Relaxed structures from a DFT study of an O vacancy holding one H in amorphous In-Ga-Zn oxide (In:Ga:Zn = 1:2:1)

They can include metastable forms and reference structures, such as a clean host or a free molecule. Learned potentials proposed many of the starting structures, and made any amorphous part.

A periodic cell (Ga36HIn18O98Zn18, charge +1), relaxed in r2SCAN:
171
Lattice="12.8828 0 0 0 12.8828 0 0 0 12.8828" pbc="T T T"
Ga 11.179 11.146 0.005
O 11.256 0.095 0.051
O 0.075 10.576 0.075
O 3.249 2.496 0.541
Ga 1.156 9.193 0.646
O 3.582 5.313 0.697
Zn 4.754 1.27 0.884
O 12.69 5.189 0.87
In 1.635 6.285 1.054
O 9.54 6.675 1.086
Ga 4.573 6.933 1.112
In 8.225 10.452 1.054
O 10.272 10.146 1.207
In 10.954 8.147 1.278
Ga 2.333 11.927 1.304
O 8.777 1.806 1.449
Ga 9.29 3.654 1.396
O 6.404 6.522 1.376
Ga 5.291 11.109 1.428
Zn 12.264 1.023 1.487
O 2.45 10.119 1.512
Ga 6.264 4.591 1.597
O 6.933 11.937 1.736
O 4.056 12.453 1.656
O 0.235 8.079 1.807
O 1.093 0.106 2.111
O 3.161 7.414 2.174
Zn 3.272 3.873 2.33
O 7.915 4.458 2.283
O 5.92 1.64 2.417
Zn 8.144 6.891 2.372
O 5.288 9.54 2.37
Ga 7.534 0.755 2.456
O 10.665 3.908 2.608
Ga 12.531 4.386 2.589
O 0.008 2.571 2.721
O 1.599 4.953 2.741
O 8.104 9.047 2.762
Zn 3.431 9.169 2.95
O 5.013 4.661 2.978
O 11.157 0.407 3.144
Ga 1.444 1.576 3.305
O 11.101 8.068 3.421
O 3.033 2.403 3.55
Ga 12.84 8.684 3.582
Ga 6.494 9.076 3.79
Zn 12.695 11.967 3.771
Zn 4.689 1.388 3.924
In 10.674 2.27 3.934
O 0.712 10.284 3.948
O 10.908 10.799 4.017
O 8.246 12.817 3.964
O 8.805 6.411 4.094
Zn 8.338 4.448 4.348
O 8.66 2.581 4.407
O 12.287 5.328 4.354
O 5.494 7.573 4.359
Ga 9.976 12.289 4.361
Ga 5.294 5.722 4.463
In 1.784 5.953 4.514
In 9.623 9.23 4.495
Zn 10.698 6.387 4.551
O 3.589 12.722 4.586
O 0.723 0.65 4.719
O 1.001 7.791 4.846
O 6.094 10.67 4.785
O 3.488 9.62 4.859
Ga 4.4 11.224 5.271
O 3.677 5.948 5.427
O 7.715 8.758 5.405
O 6.722 5.111 5.468
O 5.736 1.762 5.665
O 11.663 2.848 5.677
Ga 2.14 0.252 5.784
O 10.189 0.57 5.835
In 7.932 1.15 5.789
O 1.387 4.429 5.87
In 1.489 9.618 5.882
Ga 12.46 4.431 6.037
O 10.311 7.824 6.029
O 9.215 10.885 6.044
In 4.251 7.955 6.108
O 9.467 5.001 6.151
In 8.243 6.772 6.151
Ga 7.361 10.633 6.163
O 1.652 11.572 6.523
Zn 6.424 3.519 6.614
O 2.979 1.566 6.822
Ga 11.459 1.437 6.863
In 2.966 3.681 6.858
O 7.198 12.41 6.913
Ga 4.731 0.899 6.979
O 4.494 11.915 6.987
O 12.626 9.631 7.129
O 7.988 2.649 7.388
O 2.941 8.997 7.386
O 0.199 0.908 7.529
Ga 9.868 3.945 7.549
Ga 11.132 8.608 7.464
O 4.822 3.924 7.557
O 5.43 7.137 7.587
H 11.29 12.01 7.609
O 11.78 4.815 7.707
O 6.644 9.907 7.728
Ga 9.771 11.387 7.738
In 0.165 11.615 7.968
O 10.486 2.293 8.166
O 8.06 7.093 8.284
Ga 6.616 8.255 8.43
Zn 5.181 5.453 8.614
O 10.091 9.749 8.555
In 5.986 11.755 8.582
O 1.922 3.76 8.673
O 5.259 0.958 8.775
O 11.216 7.418 8.907
Ga 3.093 10.043 8.886
O 9.086 12.522 8.989
In 8.693 1.67 9.165
In 0.978 1.897 9.166
Ga 12.038 5.829 9.227
O 1.749 11.232 9.242
O 9.328 4.448 9.27
Ga 8.214 5.848 9.655
O 0.917 6.361 9.701
O 4.434 10.93 9.782
O 6.6 5.013 9.925
Ga 2.266 5.06 9.894
O 3.822 6.023 9.909
O 5.937 8.459 10.14
O 12.709 0.007 10.208
Ga 4.319 1.565 10.222
O 2.905 8.694 10.226
O 2.52 1.336 10.412
O 12.395 2.804 10.353
In 10.931 8.866 10.423
O 0.103 9.339 10.38
O 7.003 11.38 10.393
Ga 1.24 7.961 10.592
O 7.31 2.02 10.736
O 4.532 3.338 10.698
Zn 10.333 3.579 10.72
Ga 4.322 7.617 10.678
Zn 8.976 11.551 10.659
O 11.467 5.26 10.919
O 10.044 1.658 11.043
Ga 6.374 3.576 11.049
In 0.78 11.267 11.063
O 10.59 10.731 11.211
Ga 11.848 1.174 11.322
O 8.538 6.577 11.297
Ga 6.257 9.934 11.307
Zn 3.942 11.811 11.451
Zn 6.847 0.191 11.604
O 2.02 4.418 11.606
O 4.981 0.652 11.775
In 0 4.013 12.047
O 11.14 7.679 12.12
Zn 1.987 1.408 12.311
Ga 3.774 3.93 12.334
Ga 10.09 6.076 12.251
O 5.035 7.531 12.336
O 2.235 12.25 12.326
Zn 7.104 7.323 12.435
O 1.603 7.768 12.419
O 7.578 9.221 12.403
O 8.405 12.238 12.437
O 5.092 10.669 12.521
O 9.807 4.196 12.604
O 0.139 1.966 12.711
Zn 9.395 0.961 12.753
O 5.829 3.882 12.84

A periodic cell (Ga36HIn18O98Zn18, charge +1), relaxed in HSE06:
171
Lattice="12.8828 0 0 0 12.8828 0 0 0 12.8828" pbc="T T T"
O 11.242 0.099 0.078
O 0.068 10.58 0.061
O 3.245 2.481 0.531
Ga 1.142 9.198 0.639
O 3.565 5.295 0.694
Zn 4.746 1.261 0.875
O 12.729 5.178 0.884
In 1.641 6.297 1.073
O 9.553 6.681 1.092
Ga 4.574 6.9 1.084
In 8.229 10.436 1.05
O 10.267 10.145 1.186
In 10.946 8.157 1.272
Ga 2.334 11.918 1.293
Ga 9.301 3.646 1.406
O 6.407 6.517 1.364
Ga 5.309 11.112 1.415
Zn 12.267 1.034 1.506
O 8.774 1.804 1.452
O 2.424 10.117 1.522
Ga 6.276 4.593 1.585
O 4.06 12.435 1.626
O 6.959 11.919 1.738
O 0.215 8.092 1.799
O 1.107 0.112 2.096
O 3.178 7.417 2.137
Zn 3.278 3.893 2.347
O 7.919 4.447 2.279
O 5.925 1.617 2.402
Zn 8.156 6.889 2.377
O 5.304 9.565 2.378
Ga 7.538 0.745 2.451
O 10.689 3.884 2.603
Ga 12.552 4.382 2.6
O 0.039 2.578 2.728
O 1.607 4.982 2.771
O 8.111 9.043 2.76
Zn 3.454 9.163 2.926
O 5.029 4.681 2.967
O 11.166 0.437 3.184
Ga 1.463 1.569 3.294
O 11.095 8.085 3.415
O 3.045 2.401 3.536
Ga 12.834 8.687 3.574
Ga 6.511 9.082 3.789
Zn 12.69 11.976 3.785
Zn 4.703 1.396 3.922
In 10.681 2.292 3.964
O 0.683 10.284 3.964
O 10.87 10.82 4.004
O 8.246 12.847 3.976
O 8.815 6.398 4.101
Zn 8.326 4.45 4.363
O 12.285 5.315 4.372
O 5.525 7.588 4.367
Ga 9.969 12.315 4.374
O 8.69 2.593 4.451
Ga 5.301 5.742 4.455
In 1.783 5.96 4.544
Zn 10.71 6.407 4.548
In 9.63 9.244 4.502
O 3.62 12.7 4.556
O 0.761 0.642 4.71
O 0.996 7.794 4.827
O 3.496 9.613 4.847
O 6.116 10.659 4.793
Ga 4.42 11.207 5.253
O 3.681 6.005 5.385
O 7.745 8.758 5.407
O 6.715 5.118 5.468
Ga 2.184 0.219 5.746
O 5.741 1.753 5.658
O 11.697 2.838 5.693
In 7.932 1.154 5.807
O 10.185 0.564 5.869
O 1.398 4.475 5.927
In 1.496 9.609 5.866
Ga 12.47 4.43 6.05
O 10.325 7.838 6.028
In 8.263 6.781 6.148
In 4.254 7.963 6.096
O 9.216 10.892 6.062
O 9.461 5.014 6.182
Ga 7.37 10.638 6.174
O 1.661 11.563 6.497
Zn 6.403 3.516 6.61
O 2.999 1.537 6.786
Ga 11.447 1.444 6.887
In 2.924 3.616 6.9
O 7.18 12.411 6.918
Ga 4.751 0.88 6.966
O 4.494 11.904 6.962
O 12.639 9.628 7.112
O 7.936 2.613 7.404
O 2.938 9.002 7.367
O 4.783 3.952 7.513
Ga 11.147 8.614 7.465
O 0.171 0.903 7.569
Ga 9.915 3.997 7.583
O 5.403 7.161 7.595
H 11.308 12.012 7.617
O 11.785 4.833 7.718
O 6.652 9.905 7.728
Ga 9.784 11.392 7.744
In 0.176 11.607 7.92
O 10.465 2.321 8.163
O 8.04 7.085 8.277
Ga 6.607 8.256 8.425
Zn 5.16 5.458 8.593
O 10.119 9.757 8.558
In 5.959 11.736 8.57
O 1.896 3.721 8.701
O 5.23 0.938 8.769
O 11.238 7.434 8.911
Ga 3.067 10.034 8.877
O 9.105 12.539 8.982
In 8.683 1.678 9.152
In 0.934 1.872 9.216
Ga 12.04 5.843 9.248
O 1.708 11.209 9.227
O 9.329 4.465 9.286
Ga 8.192 5.845 9.652
O 0.921 6.353 9.713
O 4.401 10.934 9.757
Ga 2.259 5.043 9.894
O 6.586 4.999 9.902
O 3.807 6.015 9.899
O 5.934 8.467 10.136
Ga 4.301 1.552 10.218
O 2.904 8.678 10.211
O 12.714 0.036 10.264
O 2.507 1.328 10.413
O 12.373 2.816 10.381
In 10.954 8.88 10.422
O 0.116 9.33 10.409
O 6.995 11.373 10.367
Ga 1.249 7.951 10.604
Zn 8.978 11.562 10.647
O 7.305 2.029 10.716
O 4.522 3.321 10.702
Zn 10.324 3.587 10.742
Ga 4.325 7.608 10.657
O 11.474 5.271 10.935
Ga 6.357 3.574 11.036
O 10.032 1.663 11.053
In 0.769 11.273 11.053
O 10.589 10.733 11.209
O 8.516 6.55 11.301
Ga 6.274 9.933 11.301
Ga 11.828 1.189 11.361
Zn 3.949 11.796 11.451
Zn 6.841 0.194 11.557
O 2.014 4.4 11.599
O 4.976 0.642 11.759
In 0.003 4.02 12.057
O 11.101 7.696 12.115
Zn 1.973 1.394 12.313
Ga 3.762 3.912 12.335
Ga 10.075 6.083 12.252
O 5.03 7.497 12.312
O 2.231 12.227 12.316
Zn 7.092 7.322 12.427
O 1.595 7.765 12.43
O 7.577 9.219 12.405
O 8.386 12.235 12.418
O 5.109 10.659 12.513
O 9.819 4.206 12.622
O 0.128 1.979 12.723
Zn 9.377 0.947 12.755
O 5.827 3.892 12.829
Ga 11.178 11.153 12.881

A periodic cell (Ga36In18O99Zn18), relaxed in r2SCAN:
171
Lattice="12.8828 0 0 0 12.8828 0 0 0 12.8828" pbc="T T T"
O 0.068 10.544 0.028
O 11.287 0.075 0.068
O 3.259 2.513 0.581
Ga 1.15 9.168 0.623
O 3.613 5.322 0.675
Zn 4.721 1.232 0.926
O 12.705 5.163 0.912
In 1.656 6.26 1.043
In 8.203 10.448 1.048
O 9.563 6.652 1.08
Ga 4.574 6.953 1.088
O 10.262 10.13 1.184
In 10.953 8.137 1.269
O 8.766 1.807 1.428
Ga 9.321 3.636 1.415
O 6.397 6.527 1.359
Ga 2.323 11.899 1.37
Zn 12.25 1.003 1.553
Ga 6.261 4.604 1.584
O 2.404 10.093 1.552
Ga 5.279 11.114 1.552
O 6.927 11.943 1.749
O 0.224 8.059 1.783
O 4.021 12.446 1.846
O 3.151 7.407 2.143
O 1.074 0.071 2.153
O 7.933 4.499 2.235
O 5.909 1.639 2.414
Zn 3.289 3.814 2.356
Zn 8.152 6.856 2.354
O 5.265 9.512 2.43
Ga 7.532 0.777 2.451
O 10.696 3.824 2.639
Ga 12.557 4.319 2.622
O 1.637 4.914 2.748
O 0.06 2.521 2.785
O 8.058 9.015 2.777
O 5.024 4.644 2.987
Zn 3.407 9.132 2.975
O 11.152 0.359 3.195
Ga 1.478 1.504 3.367
O 11.089 8.017 3.416
O 3.087 2.296 3.548
Ga 12.826 8.635 3.564
Ga 6.451 9.02 3.844
Zn 12.622 11.95 3.829
Zn 4.752 1.385 3.981
In 10.636 2.218 4.047
O 0.61 10.258 3.99
O 8.146 12.817 3.973
O 8.833 6.407 4.094
O 10.783 10.764 4.07
O 8.582 2.603 4.307
Zn 8.331 4.462 4.323
O 12.307 5.229 4.41
O 5.41 7.551 4.411
Ga 9.855 12.25 4.448
Ga 5.277 5.702 4.486
In 9.565 9.161 4.467
In 1.752 5.872 4.555
Zn 10.729 6.326 4.594
O 0.829 0.543 4.765
O 0.993 7.731 4.795
O 3.376 9.574 4.869
O 5.983 10.553 4.877
O 4.003 12.813 5.291
O 7.703 8.733 5.449
O 6.746 5.162 5.48
O 3.662 5.852 5.473
O 5.784 2.013 5.625
Ga 4.312 11.034 5.571
O 10.047 0.733 5.715
In 7.866 1.205 5.747
O 11.682 2.71 5.789
O 1.437 4.287 5.866
In 1.418 9.573 5.892
O 10.299 7.8 6.029
Ga 12.518 4.274 6.083
O 9.033 11.094 6.058
Ga 1.903 0.433 6.225
O 9.498 4.952 6.154
In 8.256 6.736 6.165
In 4.128 7.9 6.168
Ga 7.256 10.643 6.199
O 1.735 11.538 6.595
Zn 6.489 3.606 6.682
Ga 4.888 0.851 6.802
O 6.606 12.538 6.763
In 3.066 3.726 6.928
Ga 11.449 1.181 6.97
O 3.105 1.63 6.983
O 12.602 9.585 7.137
O 8.02 2.628 7.398
O 2.669 8.714 7.41
O 4.45 10.79 7.395
O 0.452 1.018 7.471
Ga 9.941 3.873 7.542
Ga 11.119 8.573 7.467
O 4.906 4.035 7.635
O 5.456 7.268 7.619
O 11.32 12.263 7.556
O 11.821 4.777 7.724
Ga 9.737 11.378 7.764
O 7.115 10.009 7.941
In 0.225 11.481 8.073
O 10.525 2.223 8.208
O 8.075 7.048 8.285
Ga 6.714 8.324 8.447
O 10.127 9.748 8.545
O 5.118 0.79 8.721
O 1.951 3.817 8.704
Zn 5.243 5.576 8.655
Ga 3.245 10.052 8.713
In 5.977 11.685 8.697
O 11.206 7.391 8.917
O 8.772 12.46 8.912
In 8.716 1.639 9.179
In 1.039 1.945 9.2
Ga 12.063 5.818 9.231
O 9.369 4.41 9.261
O 1.896 11.219 9.271
Ga 8.259 5.814 9.656
O 0.929 6.377 9.707
O 6.637 5.004 9.945
Ga 2.285 5.097 9.936
O 3.867 6.011 9.979
O 4.514 10.782 10.017
O 2.947 8.695 10.137
Ga 4.319 1.517 10.208
O 6.006 8.423 10.157
O 12.785 12.881 10.241
O 0.123 9.381 10.321
O 12.418 2.785 10.384
In 10.958 8.875 10.414
O 2.524 1.344 10.484
Ga 1.288 8.01 10.525
O 6.96 11.409 10.53
O 7.3 1.995 10.723
O 4.541 3.294 10.695
Zn 10.371 3.543 10.713
Ga 4.343 7.649 10.661
Zn 8.909 11.523 10.652
O 11.491 5.246 10.924
O 10.074 1.612 11.039
Ga 6.375 3.556 11.039
In 0.891 11.268 11.075
O 10.545 10.737 11.182
Ga 11.889 1.145 11.346
O 8.562 6.559 11.297
Ga 6.115 9.952 11.345
Zn 3.945 11.811 11.534
O 2.022 4.415 11.634
Zn 6.855 0.199 11.683
O 4.979 0.658 11.819
In 0 4.002 12.078
O 11.146 7.681 12.108
Ga 10.113 6.057 12.245
Ga 3.797 3.918 12.335
O 5.028 7.606 12.336
Zn 1.983 1.423 12.372
Zn 7.102 7.35 12.385
O 1.604 7.766 12.377
O 7.514 9.246 12.406
O 2.253 12.274 12.41
O 8.442 12.236 12.479
O 9.871 4.167 12.619
O 5.048 10.687 12.665
Zn 9.435 0.949 12.765
O 0.132 1.966 12.762
O 5.835 3.879 12.831
Ga 11.171 11.13 12.855

A periodic cell (Ga36HIn18O98Zn18, net moment 1 μB), relaxed in r2SCAN:
171
Lattice="12.8828 0 0 0 12.8828 0 0 0 12.8828" pbc="T T T"
O 3.707 5.664 0.364
O 3.369 2.65 0.587
Ga 1.101 9.282 0.56
O 12.736 5.297 0.814
O 9.403 6.903 0.891
Zn 4.77 1.255 0.956
In 1.744 6.34 1.032
Ga 4.615 7.279 1.076
O 10.282 10.259 1.148
O 8.67 2.025 1.236
In 10.952 8.272 1.226
In 8.234 10.598 1.179
Ga 9.284 3.807 1.28
O 6.427 6.717 1.291
Ga 5.064 11.014 1.443
O 6.665 11.889 1.408
Ga 2.217 12.025 1.376
Zn 12.197 1.076 1.485
Ga 6.222 4.822 1.521
O 2.351 10.2 1.528
O 0.194 8.186 1.753
O 3.96 12.475 1.77
O 3.138 7.495 2.149
O 7.889 4.602 2.195
O 0.95 0.115 2.267
Zn 3.267 3.747 2.349
O 5.127 9.41 2.336
Zn 8.171 6.955 2.401
O 5.871 1.69 2.507
O 10.626 3.972 2.528
Ga 12.529 4.46 2.495
O 1.715 4.922 2.641
Ga 7.675 1.421 2.698
O 8.042 9.108 2.8
O 12.815 2.639 2.865
O 4.93 4.738 2.851
Zn 3.214 9.189 3.046
O 11.065 0.555 3.102
O 11.053 8.128 3.381
Ga 1.323 1.589 3.473
O 2.97 2.32 3.612
Ga 12.837 8.651 3.557
Ga 6.363 8.998 3.768
Zn 12.623 11.971 3.756
O 8.127 12.814 3.777
Zn 4.587 1.246 3.94
O 10.835 10.894 3.926
In 10.719 2.425 3.952
O 12.33 5.497 4.031
O 0.668 10.291 3.953
O 8.473 2.516 4.123
O 8.793 6.395 4.079
Ga 9.886 12.387 4.187
Zn 8.243 4.455 4.269
Ga 5.125 5.695 4.42
O 5.308 7.54 4.382
In 1.511 5.794 4.534
Zn 10.709 6.325 4.519
In 9.606 9.254 4.489
O 3.407 12.637 4.641
O 1.111 7.793 4.732
O 5.973 10.632 4.724
O 0.628 0.618 4.883
O 3.409 9.628 4.961
O 6.599 5.05 5.345
O 7.582 8.716 5.348
Ga 4.334 11.219 5.335
O 3.517 5.784 5.445
O 5.655 1.688 5.647
O 10.005 0.651 5.684
In 7.823 1.039 5.744
O 1.365 4.063 5.706
O 11.351 2.964 5.838
In 1.398 9.656 5.874
Ga 2.077 0.201 5.951
O 10.178 7.724 5.968
Ga 7.3 10.547 6.017
O 9.172 10.851 5.975
O 9.257 4.899 6.122
In 8.12 6.733 6.125
In 4.039 7.86 6.169
Zn 6.436 3.49 6.544
Ga 12.869 3.573 6.748
In 3.082 3.704 6.741
O 12.333 9.585 6.682
O 1.44 11.596 6.823
O 7.089 12.277 6.817
Ga 11.286 1.289 6.888
O 2.98 1.553 6.91
O 4.41 11.958 7.021
Ga 4.734 0.906 7.076
O 7.809 2.422 7.343
O 0.185 1.816 7.424
Ga 10.049 3.973 7.45
Ga 11.039 8.484 7.37
O 2.52 8.725 7.387
O 5.449 7.109 7.478
In 12.307 11.532 7.467
O 4.883 3.867 7.587
O 11.881 4.758 7.756
O 7.438 9.964 7.88
Ga 9.079 10.98 7.858
O 10.35 2.241 8.168
O 7.981 7.168 8.186
O 4.981 9.72 8.286
Ga 6.464 8.408 8.407
O 1.908 3.853 8.527
O 10.246 9.738 8.499
Zn 5.317 5.453 8.556
In 5.987 11.58 8.557
Ga 3.227 9.744 8.784
O 5.336 0.801 8.86
O 11.331 7.425 8.857
O 8.845 12.384 9.012
In 8.599 1.605 9.141
O 9.446 4.569 9.139
Ga 12.143 5.841 9.21
H 12.091 11.547 9.189
In 1.095 1.935 9.276
Ga 8.301 5.956 9.53
O 1.01 6.35 9.701
Ga 2.34 5.031 9.849
O 6.726 5.066 9.875
O 2.793 11.2 9.867
O 3.974 5.845 9.961
O 3.067 8.457 10.121
O 0.325 9.396 10.095
O 6.11 8.171 10.22
O 0.109 0.286 10.325
Ga 4.496 1.543 10.321
O 12.437 2.895 10.382
In 11.133 8.948 10.352
O 2.675 1.421 10.474
O 6.685 11.094 10.505
Zn 10.402 3.615 10.563
Ga 1.356 7.969 10.556
O 4.687 3.318 10.71
Ga 4.454 7.42 10.723
Zn 8.717 11.422 10.715
In 0.896 11.348 10.817
O 7.497 2.16 10.852
O 11.559 5.325 10.886
O 10.106 1.713 10.952
Ga 6.501 3.673 11.04
O 8.78 6.714 11.121
O 10.447 10.702 11.137
Ga 11.875 1.257 11.417
O 2.1 4.315 11.531
Zn 3.718 11.882 11.463
Ga 6.063 9.561 11.559
O 4.973 0.598 11.886
In 0.065 4.09 12.035
Ga 10.273 6.151 12.104
O 11.289 7.769 12.09
Zn 6.516 12.364 12.208
Zn 8.845 1.288 12.347
Ga 3.9 4.059 12.305
Zn 2.019 1.552 12.351
O 1.583 7.841 12.385
O 4.878 8.093 12.357
O 8.444 12.282 12.422
O 2.094 12.427 12.448
O 9.863 4.331 12.516
O 4.919 10.759 12.464
Zn 7.732 7.396 12.612
O 7.57 9.289 12.572
O 0.023 10.546 12.655
Ga 11.143 11.237 12.743
O 0.167 2.107 12.817
O 5.903 4.05 12.791
O 11.325 0.145 12.879

A periodic cell (Ga36HIn18O98Zn18, net moment 1 μB), relaxed in HSE06:
171
Lattice="12.8828 0 0 0 12.8828 0 0 0 12.8828" pbc="T T T"
O 11.325 0.143 0.009
O 3.697 5.645 0.356
O 3.372 2.643 0.585
Ga 1.091 9.28 0.556
O 12.776 5.283 0.815
O 9.409 6.914 0.892
Zn 4.769 1.245 0.954
In 1.756 6.334 1.027
Ga 4.614 7.242 1.044
O 10.272 10.257 1.132
O 8.678 2.037 1.247
In 10.945 8.283 1.215
In 8.232 10.578 1.165
Ga 9.296 3.814 1.286
O 6.425 6.706 1.283
Ga 5.074 11.009 1.428
O 6.677 11.865 1.391
Ga 2.216 12.018 1.372
Zn 12.204 1.076 1.491
Ga 6.231 4.814 1.512
O 2.329 10.198 1.532
O 0.17 8.202 1.745
O 3.961 12.459 1.747
O 3.149 7.494 2.116
O 7.896 4.607 2.19
O 0.956 0.112 2.264
O 5.135 9.433 2.349
Zn 3.274 3.749 2.354
Zn 8.186 6.941 2.407
O 5.884 1.681 2.502
O 10.649 3.968 2.517
Ga 12.555 4.459 2.495
Ga 7.686 1.446 2.715
O 1.729 4.937 2.652
O 4.942 4.742 2.841
O 8.043 9.103 2.797
O 12.834 2.641 2.862
Zn 3.238 9.181 3.022
O 11.07 0.576 3.132
O 11.047 8.15 3.373
Ga 1.331 1.581 3.465
Ga 12.833 8.661 3.547
O 2.973 2.312 3.603
Ga 6.372 8.999 3.764
Zn 12.618 11.977 3.767
O 8.128 12.843 3.798
Zn 4.599 1.255 3.945
In 10.727 2.447 3.943
O 10.805 10.911 3.918
O 12.345 5.495 4.026
O 0.646 10.293 3.969
O 8.496 2.526 4.133
O 8.816 6.379 4.088
Ga 9.883 12.411 4.201
Zn 8.237 4.458 4.288
Ga 5.129 5.702 4.41
O 5.329 7.543 4.378
In 1.517 5.803 4.535
Zn 10.738 6.366 4.488
In 9.606 9.269 4.486
O 3.433 12.623 4.632
O 1.092 7.793 4.723
O 5.982 10.609 4.745
O 0.654 0.616 4.88
O 3.408 9.618 4.947
O 6.591 5.047 5.338
O 7.611 8.708 5.34
Ga 4.34 11.199 5.327
O 3.514 5.823 5.41
O 9.996 0.633 5.723
O 5.665 1.668 5.65
In 7.826 1.025 5.764
O 11.362 2.962 5.82
O 1.369 4.112 5.755
Ga 2.102 0.181 5.929
In 1.401 9.646 5.864
O 10.2 7.74 5.966
Ga 7.308 10.531 6.026
O 9.172 10.841 5.984
In 8.162 6.744 6.126
In 4.029 7.847 6.143
O 9.223 4.892 6.166
Zn 6.424 3.481 6.538
Ga 12.854 3.584 6.748
O 12.354 9.592 6.698
In 3.056 3.668 6.78
O 1.457 11.587 6.804
O 7.095 12.261 6.828
Ga 11.272 1.318 6.89
O 2.993 1.537 6.885
O 4.419 11.939 7.006
Ga 4.739 0.881 7.066
O 0.163 1.838 7.443
O 7.764 2.381 7.363
Ga 11.051 8.5 7.372
O 2.545 8.745 7.367
Ga 10.047 4.01 7.49
O 5.407 7.143 7.49
In 12.35 11.531 7.474
O 4.863 3.897 7.553
O 11.874 4.765 7.767
O 7.437 9.954 7.879
Ga 9.078 10.98 7.859
O 10.326 2.268 8.159
O 7.952 7.153 8.176
O 4.986 9.748 8.349
Ga 6.449 8.414 8.407
Zn 5.298 5.469 8.546
O 10.248 9.743 8.5
O 1.904 3.837 8.555
In 5.994 11.581 8.559
Ga 3.224 9.744 8.786
O 5.304 0.779 8.858
O 11.345 7.44 8.857
O 8.858 12.39 9.005
In 8.599 1.602 9.14
O 9.447 4.592 9.168
Ga 12.137 5.853 9.222
H 12.093 11.553 9.179
In 1.059 1.939 9.296
Ga 8.275 5.96 9.533
O 1.007 6.35 9.707
Ga 2.333 5.03 9.859
O 6.712 5.052 9.856
O 2.77 11.184 9.879
O 3.964 5.841 9.968
O 3.057 8.444 10.109
O 0.325 9.397 10.112
O 6.109 8.161 10.217
O 0.094 0.284 10.339
Ga 4.473 1.527 10.319
In 11.144 8.963 10.347
O 12.424 2.899 10.398
O 2.655 1.425 10.464
O 6.695 11.088 10.497
Zn 10.388 3.624 10.593
Ga 1.353 7.968 10.561
O 4.682 3.297 10.715
Ga 4.45 7.422 10.708
Zn 8.732 11.438 10.712
O 7.507 2.175 10.837
In 0.888 11.353 10.819
O 11.568 5.334 10.898
O 10.104 1.715 10.96
Ga 6.49 3.668 11.027
O 8.755 6.693 11.129
O 10.456 10.702 11.138
Ga 11.865 1.257 11.431
O 2.094 4.308 11.533
Ga 6.071 9.554 11.543
Zn 3.709 11.865 11.473
O 4.967 0.584 11.873
In 0.066 4.089 12.036
Ga 10.263 6.162 12.095
O 11.26 7.784 12.079
Zn 6.512 12.338 12.191
Zn 2.012 1.546 12.348
Ga 3.897 4.042 12.301
O 4.88 8.076 12.342
Zn 8.838 1.29 12.354
O 1.57 7.838 12.389
O 8.44 12.287 12.414
O 9.875 4.346 12.528
O 4.925 10.74 12.453
O 2.088 12.421 12.45
Zn 7.725 7.391 12.62
O 7.565 9.283 12.566
O 0.023 10.549 12.649
Ga 11.144 11.239 12.741
O 0.161 2.111 12.813
O 5.903 4.057 12.779
